Relaxed point defects in Be4ThO6 (I-42m)

Each is one defect in a periodic cell, named by the atoms that it adds and removes. Nearby atoms may have rearranged, and its site needn't be the most stable one. Unless it was free, the lattice is the bulk crystal's, which may come from another functional.

Be in place of one O atom (Be37O53Th9, charge +3, atomic moments summing to 0.5 μB), relaxed in r2SCAN:
99
Lattice="-5.7506 -5.7506 -6.7839 -5.7506 5.7506 -6.7839 5.7506 -5.7506 -6.7839" pbc="T T T"
Be -4.729 -6.765 -17.927
O -7.527 -3.773 -17.093
O -3.831 -7.66 -16.941
O -3.806 -3.828 -16.928
Be -2.817 -6.646 -16.044
Be -4.842 -4.85 -16.021
Be -2.763 -2.804 -15.983
Be -6.565 -2.779 -15.863
O -3.834 -5.751 -15.062
O -7.641 -1.937 -15.064
O -3.836 -1.916 -15.075
O -1.903 -7.659 -15.047
O -5.742 -3.847 -15.04
O -1.896 -3.833 -15.043
Th -3.819 -3.856 -13.57
Th -0.01 -3.805 -13.566
Th -3.852 -0.018 -13.588
O -1.772 -7.731 -12.083
O -3.777 -5.793 -12.106
O 0.024 -5.735 -12.138
O -5.741 -3.854 -12.106
O -1.906 -3.839 -12.098
O -7.693 -1.905 -12.11
O -3.848 -1.944 -12.108
O 0.01 -1.91 -12.115
O -1.923 -0.051 -12.1
O -5.755 -0.013 -12.112
O -9.663 0.096 -12.11
Be -0.883 -8.665 -11.243
Be -1.038 -6.461 -11.236
Be -4.836 -6.656 -11.142
Be -6.63 -4.85 -11.117
Be -2.834 -4.828 -11.109
Be 1.043 -4.821 -11.131
Be -4.858 -2.852 -11.137
Be -8.682 -2.818 -11.119
Be -1.001 -2.837 -11.119
Be -2.861 -1.106 -11.142
Be -6.673 -1.023 -11.139
Be -8.665 1.017 -11.123
Be -4.882 0.992 -11.143
Be 1.316 -8.488 -11.018
Be -1.236 0.635 -10.906
O 0.03 -7.734 -10.273
O 1.926 -5.757 -10.166
O -1.907 -5.747 -10.164
O -3.831 -3.842 -10.216
O 0.014 -3.84 -10.228
O -5.767 -1.944 -10.167
O -1.905 -1.932 -10.153
O -7.668 0.002 -10.233
O -3.833 -0.025 -10.234
O -0.012 -0.027 -10.201
O -5.744 1.913 -10.151
O -5.728 -5.755 -10.147
Be -4.769 -0.96 -9.354
Be 0.923 -2.942 -9.265
Be -6.765 0.912 -9.264
Be -2.91 -6.78 -9.25
Be 0.949 -6.72 -9.244
Be -4.716 -4.748 -9.241
Be -0.887 -4.733 -9.242
Be 2.942 -4.738 -9.24
Be -6.777 -2.951 -9.243
Be -2.909 -2.949 -9.249
Be -0.893 -0.969 -9.213
Be -4.747 2.91 -9.243
Be -3.149 0.671 -9.006
O -3.818 -5.777 -8.27
O 0.009 -5.776 -8.299
O 3.844 -5.76 -8.266
O -1.904 -3.845 -8.266
O 1.927 -3.841 -8.267
O -3.815 -1.905 -8.315
O 0.018 -1.934 -8.262
O -5.72 -0.002 -8.318
O -1.928 -0.018 -8.273
O -3.829 1.885 -8.269
O -5.74 3.839 -8.267
O -5.733 -3.836 -8.224
Th -5.652 -1.816 -6.945
Th -1.922 -5.746 -6.794
Th -1.86 -1.949 -6.778
Th 1.919 -1.924 -6.836
Th -5.754 5.689 -6.845
Th -1.91 1.911 -6.746
O 1.905 -3.852 -5.318
O -1.91 -3.829 -5.317
O -3.798 -1.89 -5.347
O 0.024 -1.925 -5.327
O -1.887 0 -5.319
O -3.826 1.918 -5.321
Be 2.738 -3.019 -4.274
Be -0.89 -2.934 -4.338
Be -2.861 -0.85 -4.344
O -1.903 -1.913 -3.441
O 1.925 -1.945 -3.429
O -1.911 1.908 -3.435
Be -1.002 -1.001 -2.489

Be in place of one O atom (Be37O53Th9, charge -1, atomic moments summing to 0.7 μB), loosely relaxed in r2SCAN:
99
Lattice="-5.7506 -5.7506 -6.7839 -5.7506 5.7506 -6.7839 5.7506 -5.7506 -6.7839" pbc="T T T"
O -3.828 -7.658 -16.952
O -3.857 -3.804 -16.949
Be -2.824 -6.628 -16.055
Be -4.843 -4.845 -16.032
Be -6.635 -2.835 -15.999
Be -2.824 -2.802 -16.024
O -1.898 -7.604 -15.123
O -3.821 -5.746 -15.06
O -1.924 -3.824 -15.05
O -5.742 -3.844 -15.034
O -7.655 -1.924 -15.035
O -3.809 -1.911 -15.022
Th -3.683 -7.765 -13.593
Th -3.831 -3.865 -13.571
Th -0.069 -11.288 -13.537
Be -1.053 -9.145 -12.279
O -3.743 -5.804 -12.111
O -0.011 -5.738 -12.092
O -5.745 -3.869 -12.101
O -1.897 -3.822 -12.104
O -3.874 -1.969 -12.091
O -7.672 -1.912 -12.104
O 0.013 -1.912 -12.082
O -5.748 0.007 -12.095
O -9.617 0.067 -12.086
O -1.991 -0.194 -12.019
O -1.83 -7.785 -11.919
Be -4.815 -6.671 -11.153
Be 1 -8.605 -11.149
Be -0.943 -6.668 -11.075
Be -2.775 -4.86 -11.126
Be 1.013 -4.851 -11.127
Be -4.85 -2.857 -11.131
Be -8.675 -2.822 -11.119
Be -0.991 -2.816 -11.111
Be -2.871 -1.12 -11.097
Be -6.655 -0.997 -11.133
Be 1.008 -1.008 -11.147
Be -8.697 1.049 -11.13
Be -4.868 1.005 -11.109
Be -1.142 0.774 -10.994
O -3.83 -7.668 -10.176
O 0.031 -7.652 -10.154
O -5.72 -5.77 -10.175
O 1.925 -5.751 -10.151
O -3.796 -3.861 -10.243
O -7.66 -3.836 -10.227
O 0.014 -3.835 -10.21
O -5.748 -1.914 -10.179
O -7.674 0.033 -10.244
O -3.841 -0.016 -10.21
O -0.008 -0.047 -10.17
O -1.881 -5.753 -10.132
O -1.906 -1.961 -10.113
O -5.752 1.934 -10.141
O -1.957 1.852 -10.059
Be -4.708 -4.758 -9.265
Be -6.747 -2.934 -9.254
Be -4.747 -0.907 -9.318
Be -6.772 0.936 -9.256
Be -2.917 -6.749 -9.22
Be 0.932 -6.748 -9.192
Be -0.874 -4.741 -9.22
Be 2.941 -4.746 -9.249
Be -2.907 -2.963 -9.239
Be 0.922 -2.924 -9.245
Be -0.884 -0.958 -9.201
Be -2.964 0.858 -9.183
Be -4.755 2.947 -9.214
O -5.675 -3.812 -8.382
O 3.846 -5.755 -8.298
O -3.806 -5.74 -8.261
O 1.924 -3.836 -8.297
O -3.796 -1.911 -8.323
O -5.743 0.048 -8.336
O -5.75 3.842 -8.259
O 0.021 -5.739 -8.233
O -1.898 -3.84 -8.245
O 0.039 -1.942 -8.239
O -1.913 -0.03 -8.231
O -3.843 1.911 -8.234
Th -5.62 -1.796 -6.931
Th -1.929 -5.739 -6.788
Th 1.988 -5.715 -6.752
Th -1.851 -1.926 -6.766
Th -1.912 1.903 -6.781
Th -5.748 2.009 -6.779
O -1.904 -3.819 -5.314
O -3.791 -1.883 -5.328
O 0.038 -1.926 -5.322
O -1.896 0.002 -5.31
O -3.823 1.913 -5.315
O 1.893 -3.842 -5.233
Be -0.885 -2.915 -4.332
Be -2.91 -0.898 -4.339
Be -0.89 0.887 -4.335
Be 2.85 -2.972 -4.205
O -1.902 -1.912 -3.432
Be -0.98 -1.011 -2.444

Be in place of one O atom (Be37O53Th9, charge -3, atomic moments summing to 0.5 μB), loosely relaxed in r2SCAN:
99
Lattice="-5.7506 -5.7506 -6.7839 -5.7506 5.7506 -6.7839 5.7506 -5.7506 -6.7839" pbc="T T T"
O -3.868 -3.788 -16.962
Be -2.836 -6.628 -16.076
Be -4.867 -4.837 -16.05
Be -6.637 -2.846 -15.987
Be -2.842 -2.784 -16.028
O -1.903 -7.62 -15.202
O -3.844 -5.739 -15.104
O -1.938 -3.795 -15.095
O -5.741 -3.847 -15.022
O -7.662 -1.915 -15.014
O -3.814 -1.909 -15.009
Th -3.57 -7.714 -13.564
Th -3.779 -3.924 -13.577
Th -0.09 -11.171 -13.48
Th -0.051 -3.778 -13.548
Th -3.757 0.032 -13.522
Be -0.934 -9.128 -12.233
O -5.75 -3.879 -12.099
O -3.892 -1.99 -12.093
O -7.679 -1.905 -12.1
O -0.001 -1.934 -12.055
O -5.757 0.024 -12.091
O -9.621 0.054 -12.063
O -3.785 -5.794 -12.041
O 0.009 -5.702 -11.977
O -1.911 -3.801 -12.042
O -2.034 -0.239 -12.022
O -1.806 -7.787 -11.84
Be 0.996 -8.599 -11.2
Be -2.793 -4.851 -11.091
Be 1.013 -4.822 -11.08
Be -4.86 -2.864 -11.146
Be -0.995 -2.806 -11.081
Be -2.889 -1.142 -11.095
Be -6.659 -0.987 -11.138
Be 0.974 -1.015 -11.142
Be -4.864 1.025 -11.105
Be -8.716 1.057 -11.127
Be -0.937 -6.656 -11.027
Be -1.183 0.802 -11.041
O -7.689 0.045 -10.264
O -3.811 -3.854 -10.22
O -7.667 -3.833 -10.235
O 0.012 -3.813 -10.158
O -5.75 -1.91 -10.211
O 1.906 -1.906 -10.168
O -0.036 -0.05 -10.167
O -3.845 -0.016 -10.214
O -5.758 1.955 -10.154
O 0.033 -7.647 -10.12
O -1.894 -5.74 -10.094
O 1.931 -5.729 -10.111
O -1.924 -1.957 -10.085
O -1.983 1.844 -9.997
Be -6.74 -2.918 -9.267
Be -4.764 -0.908 -9.329
Be -6.778 0.952 -9.283
Be -2.93 -6.747 -9.205
Be 0.932 -6.746 -9.17
Be -4.735 -4.747 -9.248
Be -0.88 -4.727 -9.194
Be 2.946 -4.722 -9.225
Be -2.938 -2.945 -9.215
Be 0.917 -2.899 -9.196
Be -0.892 -0.948 -9.189
Be -2.981 0.856 -9.167
Be -4.768 2.951 -9.188
O -5.701 -3.786 -8.41
O -5.747 0.066 -8.433
O -3.807 -5.729 -8.25
O 3.84 -5.729 -8.277
O 1.932 -3.816 -8.27
O -3.817 -1.893 -8.315
O 0.009 -5.729 -8.213
O -1.911 -3.829 -8.227
O 0.028 -1.922 -8.22
O -1.928 -0.032 -8.208
O -3.868 1.904 -8.208
O -5.761 3.829 -8.245
Th -5.681 -1.672 -6.906
Th -1.958 -5.733 -6.773
Th -1.869 -1.908 -6.753
Th -1.927 1.904 -6.779
O -1.92 -3.802 -5.305
O 0.022 -1.912 -5.302
O -3.781 -1.814 -5.311
O -1.893 0.019 -5.296
O -3.828 1.921 -5.296
O 1.901 -3.835 -5.22
Be -0.89 -2.886 -4.324
Be -2.914 -0.867 -4.321
Be 0.918 -0.927 -4.344
Be -0.891 0.89 -4.326
Be -2.938 2.929 -4.327
Be 2.881 -2.983 -4.191
O -1.91 -1.887 -3.419
O 1.915 -1.923 -3.368
O 0.016 -0.019 -3.366
Be -0.981 -1.004 -2.4

Be in place of one Th atom (Be37O54Th8, charge -2), loosely relaxed in r2SCAN:
99
Lattice="-5.7506 -5.7506 -6.7839 -5.7506 5.7506 -6.7839 5.7506 -5.7506 -6.7839" pbc="T T T"
Be -6.683 -4.797 -18.068
O -5.733 -5.767 -17.064
O -7.657 -3.826 -16.94
O -3.806 -3.801 -16.892
Be -2.888 -6.654 -16.067
Be -4.86 -4.868 -16.055
Be -6.663 -2.837 -16.047
Be -2.789 -2.734 -15.942
O -1.969 -7.636 -15.078
O -3.852 -5.737 -15.059
O -5.762 -3.841 -15.056
O -1.904 -3.791 -15.018
O -7.679 -1.908 -15.03
O -3.836 -1.913 -15.011
Be -10.483 -0.735 -14.091
Th -0.007 -7.858 -13.557
Th -7.681 -3.81 -13.568
Th -3.878 -3.824 -13.556
Th -0.03 -3.81 -13.495
Th -7.679 0.007 -13.532
O -9.886 -0.475 -12.687
O -1.935 -7.661 -12.098
O -3.883 -5.762 -12.083
O 0 -5.75 -12.081
O -2.01 -3.914 -12.069
O -5.763 -3.822 -12.093
O -7.638 -1.882 -12.084
O -3.847 -1.931 -12.076
O -5.757 0.041 -12.068
O 0.068 -9.507 -12.02
O -0.181 -2.123 -12.037
O -1.995 -0.01 -12.012
Be 0.832 -1.087 -11.409
Be -2.811 -8.685 -11.12
Be 1.023 -8.646 -11.09
Be -0.994 -6.639 -11.134
Be -2.879 -4.869 -11.09
Be 0.989 -4.862 -11.103
Be -6.672 -4.824 -11.103
Be -1.108 -2.898 -11.078
Be -8.701 -2.786 -11.132
Be -4.845 -2.81 -11.092
Be -6.611 -0.988 -11.136
Be -2.83 -1.004 -11.084
Be -4.853 1.028 -11.114
Be -8.438 1.256 -10.893
O -3.834 -7.666 -10.21
O 0.003 -7.637 -10.174
O -0.028 -3.868 -10.169
O -7.696 -3.796 -10.244
O -3.866 -3.836 -10.182
O -5.754 -1.878 -10.151
O 1.87 -1.879 -10.225
O -7.689 0.046 -10.215
O -3.862 0.019 -10.173
O -1.921 -5.759 -10.143
O -5.77 -5.726 -10.132
O 1.898 -5.739 -10.141
O -1.962 -1.943 -10.095
O -5.748 1.959 -10.101
Be -2.906 -6.75 -9.272
Be -6.788 -2.898 -9.259
Be 0.888 -2.898 -9.271
Be -0.897 -0.9 -9.284
Be -2.908 0.927 -9.263
Be 0.884 -6.731 -9.184
Be -0.899 -4.76 -9.194
Be -4.83 -4.713 -9.16
Be 2.91 -4.704 -9.247
Be -2.964 -2.94 -9.209
Be -4.764 -0.874 -9.193
Be -6.728 0.904 -9.173
Be -4.703 2.95 -9.195
O -3.821 -5.757 -8.344
O 3.756 -5.683 -8.314
O 1.895 -3.781 -8.275
O -5.792 -3.743 -8.336
O -0.014 -1.893 -8.27
O -1.907 0.016 -8.268
O -0.018 -5.749 -8.218
O -1.938 -3.84 -8.217
O -3.83 -1.906 -8.231
O -5.771 0.003 -8.243
O -3.82 1.931 -8.241
O -5.611 3.951 -8.138
Th 2.112 -5.729 -6.765
Th -1.926 -1.876 -6.786
Th 1.905 -1.916 -6.797
O -1.921 -3.799 -5.259
O 1.904 -3.797 -5.302
O -3.789 -1.892 -5.281
O -0.019 -1.898 -5.298
O -1.915 0.017 -5.308
O -3.829 1.924 -5.314
Be -0.871 -2.837 -4.277
Be -2.915 -0.886 -4.301
Be 0.881 -0.89 -4.315
O -1.874 -1.872 -3.352
Be -0.978 -0.868 -2.295

Th in place of one O atom (Be36O53Th10, charge +2), relaxed in r2SCAN:
99
Lattice="-5.7506 -5.7506 -6.7839 -5.7506 5.7506 -6.7839 5.7506 -5.7506 -6.7839" pbc="T T T"
Be -4.715 -6.779 -17.822
O -3.813 -7.679 -16.884
O -3.835 -3.831 -16.933
Be -2.797 -6.662 -16
Be -4.841 -4.815 -16.014
Be -6.643 -2.831 -16.014
Be -2.809 -2.831 -16.02
O -3.827 -5.719 -15.051
O -3.849 -1.946 -15.077
O -1.881 -7.662 -15.033
O -5.742 -3.833 -15.037
O -1.909 -3.831 -15.034
O -7.652 -1.918 -15.041
Th -7.659 -3.834 -13.558
Th -3.817 -3.837 -13.559
Th 0.001 -3.834 -13.559
Th -4.033 -0.196 -13.576
Th -1.864 -9.597 -13.535
Th -4.023 -7.476 -13.545
O -1.902 -7.685 -12.069
O 0.006 -5.715 -12.062
O -5.741 -3.838 -12.085
O -1.908 -3.834 -12.086
O -3.826 -1.952 -12.067
O -7.669 -1.908 -12.085
O -5.776 0.006 -12.068
O -1.884 -0.018 -12.066
O -3.84 -5.729 -12.046
O 0.031 -1.948 -12.04
O -9.571 0 -12.04
Be 1.055 -8.633 -11.084
Be -1.014 -6.663 -11.117
Be -6.646 -4.844 -11.106
Be -2.814 -4.831 -11.09
Be 1.021 -4.816 -11.104
Be -4.839 -2.853 -11.108
Be -8.671 -2.822 -11.106
Be -1 -2.843 -11.087
Be -6.677 -1.006 -11.107
Be -2.811 -1.023 -11.112
Be -8.662 1.017 -11.095
Be -4.829 1.028 -11.119
Be -2.867 -8.631 -11.033
Be -4.851 -6.644 -11.04
Be -1.01 0.882 -10.993
O -3.835 -7.657 -10.178
O 0.003 -7.683 -10.237
O 1.914 -5.76 -10.155
O -7.66 -3.833 -10.195
O -3.828 -3.836 -10.192
O 0.012 -3.837 -10.187
O -5.733 -1.905 -10.162
O -7.662 0.003 -10.193
O -3.815 0.006 -10.234
O 0.019 -0.022 -10.173
O -1.909 -5.754 -10.145
O -5.753 -5.741 -10.103
O -1.907 -1.923 -10.141
O -5.74 1.92 -10.147
O -1.908 1.906 -10.142
Be 0.901 -6.771 -9.292
Be 2.887 -4.79 -9.287
Be -6.705 -2.872 -9.297
Be -4.72 -0.896 -9.303
Be -2.892 -6.763 -9.23
Be -4.738 -4.726 -9.216
Be -0.913 -4.742 -9.244
Be -2.906 -2.934 -9.242
Be 0.925 -2.948 -9.213
Be -0.924 -0.923 -9.22
Be -6.754 0.924 -9.25
Be -2.932 0.893 -9.217
Be -4.729 2.899 -9.23
O -3.795 -5.752 -8.265
O -0.023 -5.775 -8.294
O 3.822 -5.76 -8.253
O -5.74 -3.815 -8.254
O -3.798 -1.9 -8.295
O -0.025 -1.925 -8.26
O -5.718 0.034 -8.302
O -1.913 -0.009 -8.25
O -3.824 1.909 -8.251
O -5.738 3.796 -8.268
O 1.926 -3.856 -8.241
O -1.91 -3.838 -8.248
Th -1.917 -5.744 -6.777
Th -1.912 -1.926 -6.774
Th -5.54 -1.698 -6.797
Th -5.551 5.54 -6.76
O -1.912 -3.833 -5.301
O 1.931 -3.813 -5.296
O -3.796 -1.911 -5.274
O -0.018 -1.898 -5.263
O -1.902 -0.002 -5.299
O -3.826 1.921 -5.302
Be -0.913 -2.927 -4.309
Be -2.886 -0.896 -4.318
O -1.909 -1.915 -3.406
Be -1.017 -1.004 -2.435

Th in place of one O atom (Be36O53Th10, charge +4, atomic moments summing to 1.4 μB), loosely relaxed in r2SCAN:
99
Lattice="-5.7506 -5.7506 -6.7839 -5.7506 5.7506 -6.7839 5.7506 -5.7506 -6.7839" pbc="T T T"
Be -4.725 -6.767 -17.825
O -3.82 -7.671 -16.886
O -3.83 -3.819 -16.922
Be -2.808 -6.658 -16.009
Be -4.855 -4.805 -16.008
Be -6.635 -2.835 -16.003
Be -2.774 -2.822 -15.989
O -3.844 -1.93 -15.067
O -1.888 -7.674 -15.021
O -3.838 -5.72 -15.048
O -5.738 -3.829 -15.034
O -1.904 -3.833 -15.031
O -7.643 -1.92 -15.046
Th -1.889 -9.605 -13.591
Th -7.656 -3.829 -13.555
Th -3.814 -3.84 -13.558
Th -0.007 -3.835 -13.554
Th -4.058 -0.217 -13.566
Th -4.057 -7.44 -13.543
O -1.86 -7.735 -12.092
O -3.828 -5.741 -12.05
O 0.013 -5.728 -12.077
O -5.735 -3.841 -12.089
O -1.906 -3.833 -12.085
O -3.832 -1.951 -12.071
O -7.69 -1.895 -12.091
O 0.03 -1.934 -12.05
O -9.615 0.049 -12.051
O -5.778 0 -12.078
O -1.883 -0.003 -12.082
Be -1.01 -6.664 -11.126
Be -6.637 -4.845 -11.115
Be -2.806 -4.831 -11.088
Be 1.025 -4.809 -11.107
Be -4.847 -2.863 -11.107
Be -8.682 -2.817 -11.114
Be -1.001 -2.849 -11.087
Be -2.834 -1.054 -11.107
Be -6.693 -1.008 -11.111
Be -8.66 1.03 -11.093
Be -4.832 1.03 -11.121
Be -4.84 -6.649 -11.03
Be 1.198 -8.473 -10.946
Be -1.163 0.747 -10.883
O -3.824 -7.669 -10.19
O 0.017 -7.684 -10.238
O -1.9 -5.764 -10.153
O 1.916 -5.757 -10.155
O -7.659 -3.833 -10.2
O -3.828 -3.838 -10.191
O 0.017 -3.835 -10.187
O -5.74 -1.908 -10.164
O -7.671 0.004 -10.196
O -3.815 0.003 -10.243
O 0.002 -0.013 -10.177
O -5.737 1.917 -10.151
O -5.748 -5.74 -10.1
O -1.905 -1.921 -10.143
O -1.903 1.899 -10.147
Be 0.896 -6.741 -9.278
Be 2.887 -4.789 -9.308
Be -6.709 -2.872 -9.318
Be -4.725 -0.904 -9.325
Be -6.759 0.927 -9.257
Be -2.878 -6.779 -9.238
Be -4.732 -4.729 -9.224
Be -0.916 -4.738 -9.249
Be -2.905 -2.94 -9.242
Be 0.928 -2.944 -9.224
Be -0.925 -0.937 -9.201
Be -2.963 0.877 -9.183
Be -4.72 2.886 -9.238
O -3.797 -5.768 -8.265
O -0.012 -5.767 -8.286
O -1.912 -3.838 -8.251
O -3.809 -1.9 -8.292
O -0.018 -1.927 -8.252
O -5.722 0.019 -8.303
O -1.918 -0.018 -8.25
O -5.735 3.799 -8.273
O 3.829 -5.75 -8.241
O 1.953 -3.852 -8.232
O -5.746 -3.821 -8.233
O -3.833 1.902 -8.248
Th -1.923 -5.734 -6.781
Th -1.907 -1.936 -6.773
Th -5.518 -1.668 -6.821
Th -5.534 5.494 -6.796
O -1.915 -3.825 -5.301
O 1.945 -3.822 -5.321
O -3.8 -1.904 -5.277
O -0.011 -1.897 -5.268
O -1.895 -0.004 -5.303
O -3.834 1.922 -5.304
Be -0.91 -2.93 -4.308
Be 2.89 -2.898 -4.258
Be -2.857 -0.865 -4.319
O -1.908 -1.908 -3.406
Be -1.012 -0.997 -2.454

Th in place of one O atom (Be36O53Th10, charge -2), loosely relaxed in r2SCAN:
99
Lattice="-5.7506 -5.7506 -6.7839 -5.7506 5.7506 -6.7839 5.7506 -5.7506 -6.7839" pbc="T T T"
O -3.812 -3.812 -16.884
Be -2.879 -6.653 -15.983
Be -4.809 -4.807 -15.979
Be -6.653 -2.878 -15.983
Be -2.821 -2.82 -15.963
O -1.958 -7.681 -15.021
O -3.851 -5.78 -14.982
O -5.781 -3.849 -14.98
O -1.958 -3.843 -15.023
O -7.682 -1.959 -15.019
O -3.844 -1.958 -15.022
Th -3.842 -3.848 -13.519
Th -0.149 -3.541 -13.437
Th -3.538 -0.139 -13.438
O 0.242 -9.381 -12.113
O -3.857 -5.877 -12.071
O -2.041 -4.031 -12.053
O -5.877 -3.858 -12.074
O -4.032 -2.041 -12.054
O -9.381 0.242 -12.113
O -1.892 -7.882 -11.989
O -0.062 -5.827 -12.038
O -7.883 -1.892 -11.99
O -5.826 -0.064 -12.041
Be -1.265 -9.406 -11.783
Be -9.406 -1.265 -11.783
Th -0.564 -0.567 -11.232
Be 1.106 -8.598 -11.083
Be -2.887 -4.978 -11.114
Be 0.943 -4.937 -11.097
Be -4.979 -2.887 -11.115
Be -4.938 0.944 -11.097
Be -8.598 1.106 -11.083
Be -0.984 -6.726 -11.047
Be -1.225 -3.104 -11.032
Be -3.101 -1.228 -11.033
Be -6.726 -0.984 -11.048
O -3.889 -3.888 -10.258
O -2.106 -2.107 -10.15
O 1.871 -1.92 -10.189
O -1.919 1.872 -10.19
O 0.011 -7.694 -10.139
O -1.927 -5.836 -10.133
O 1.875 -5.798 -10.116
O -0.051 -3.918 -10.138
O -5.836 -1.927 -10.136
O -3.917 -0.052 -10.141
O -7.695 0.01 -10.14
O -5.798 1.875 -10.116
Be -4.757 -4.755 -9.373
Be -2.93 -6.812 -9.226
Be -0.915 -4.819 -9.217
Be 2.867 -4.8 -9.212
Be -3 -3 -9.218
Be -6.812 -2.929 -9.227
Be 0.859 -2.946 -9.24
Be -4.82 -0.916 -9.219
Be -2.946 0.858 -9.241
Be -4.799 2.867 -9.213
Be 0.915 -6.775 -9.144
Be -6.775 0.913 -9.145
Be -0.472 -0.471 -8.629
O 3.82 -5.788 -8.411
O -3.772 -5.733 -8.405
O -5.733 -3.771 -8.407
O -5.787 3.819 -8.413
O 1.883 -3.83 -8.276
O -3.83 1.883 -8.275
O -0.018 -5.785 -8.233
O -1.935 -3.865 -8.238
O -3.866 -1.934 -8.234
O 0.013 -1.903 -8.157
O -5.785 -0.02 -8.237
O -1.905 0.014 -8.159
Th -5.65 -5.645 -7.11
Th -1.807 -5.701 -6.815
Th -1.946 -1.955 -6.758
Th -5.71 -1.806 -6.813
Th 1.926 -2.057 -6.747
Th -2.059 1.926 -6.745
O 4.016 -4.72 -6
O -4.717 4.016 -6.003
O -1.842 -3.784 -5.295
O -0.017 -1.923 -5.29
O -3.785 -1.84 -5.297
O -1.924 -0.017 -5.289
O 1.778 -3.865 -5.192
O -3.866 1.779 -5.193
Be -0.89 -2.926 -4.314
Be 0.869 -0.951 -4.341
Be -2.927 -0.89 -4.314
Be -0.951 0.868 -4.342
Be 2.705 -3.009 -4.184
Be -3.011 2.705 -4.182
O 1.872 -1.954 -3.388
O -1.947 -1.947 -3.448
O -0.02 -0.02 -3.394
O -1.955 1.872 -3.39
Be -1.055 -1.055 -2.51

Th in place of one O atom (Be36O53Th10, charge -4), relaxed in r2SCAN:
99
Lattice="-5.7506 -5.7506 -6.7839 -5.7506 5.7506 -6.7839 5.7506 -5.7506 -6.7839" pbc="T T T"
O -3.772 -3.771 -16.925
Be -2.845 -6.676 -16.027
Be -4.741 -4.737 -16.045
Be -6.676 -2.844 -16.025
Be -2.817 -2.814 -15.926
O -3.803 -5.77 -15.096
O -5.769 -3.8 -15.094
O -1.959 -7.677 -15.03
O -1.964 -3.85 -15.009
O -7.678 -1.959 -15.03
O -3.852 -1.962 -15.01
Th -3.946 -3.949 -13.514
Th -0.155 -3.536 -13.416
Th -3.537 -0.154 -13.414
O 0.235 -9.367 -12.105
O -0.067 -5.822 -12.053
O -2.073 -4.06 -12.056
O -4.063 -2.07 -12.056
O -5.822 -0.068 -12.055
O -9.366 0.237 -12.106
O -1.908 -7.867 -12.022
O -3.855 -5.879 -12.003
O -5.879 -3.855 -12.004
O -7.867 -1.907 -12.022
Be -1.278 -9.402 -11.772
Be -9.402 -1.278 -11.774
Be 1.128 -8.566 -11.112
Be -1.003 -6.714 -11.068
Be -2.906 -4.98 -11.083
Be 0.968 -4.955 -11.116
Be -4.982 -2.905 -11.085
Be -6.714 -1.003 -11.07
Th -0.619 -0.624 -11.056
Be -4.958 0.966 -11.116
Be -8.566 1.129 -11.112
Be -1.254 -3.141 -11.041
Be -3.138 -1.256 -11.042
O 0.009 -7.667 -10.171
O -0.041 -3.962 -10.178
O -3.91 -3.91 -10.21
O -2.157 -2.158 -10.167
O 1.926 -1.944 -10.229
O -7.668 0.009 -10.172
O -3.962 -0.043 -10.179
O -1.943 1.925 -10.229
O -1.934 -5.84 -10.117
O 1.88 -5.806 -10.105
O -5.841 -1.933 -10.118
O -5.808 1.879 -10.104
Be -4.78 -4.781 -9.32
Be 0.879 -2.967 -9.294
Be -2.968 0.877 -9.296
Be -2.938 -6.826 -9.203
Be -0.906 -4.822 -9.221
Be 2.862 -4.794 -9.192
Be -3.017 -3.018 -9.185
Be -6.825 -2.938 -9.204
Be -4.823 -0.907 -9.222
Be -4.795 2.862 -9.193
Be 0.917 -6.78 -9.142
Be -6.782 0.917 -9.143
O -3.789 -5.751 -8.36
O 3.824 -5.778 -8.372
O -5.749 -3.789 -8.362
O 0.027 -1.925 -8.395
O -1.924 0.027 -8.397
O -5.777 3.823 -8.372
O -1.921 -3.871 -8.253
O 1.879 -3.832 -8.287
Be -0.274 -0.276 -8.276
O -3.83 1.88 -8.286
O -0.013 -5.788 -8.235
O -3.873 -1.923 -8.249
O -5.789 -0.013 -8.238
Th -5.648 -5.644 -6.988
Th -1.802 -5.702 -6.821
Th 1.804 -1.948 -6.801
Th -5.704 -1.799 -6.818
Th -1.842 -1.841 -6.808
Th -1.949 1.801 -6.802
O 4.014 -4.765 -5.932
O -4.764 4.014 -5.934
O -1.827 -3.768 -5.312
O -3.769 -1.826 -5.312
O 1.756 -3.848 -5.222
O -0.026 -1.945 -5.222
O -1.943 -0.028 -5.221
O -3.848 1.757 -5.226
Be -0.911 -2.916 -4.301
Be 0.858 -0.961 -4.312
Be -2.917 -0.91 -4.301
Be -0.958 0.859 -4.312
Be 2.681 -2.968 -4.242
Be -2.968 2.682 -4.244
O 1.863 -1.953 -3.372
O -1.943 -1.942 -3.403
O -0.028 -0.029 -3.358
O -1.953 1.863 -3.373
Be -1.045 -1.046 -2.465
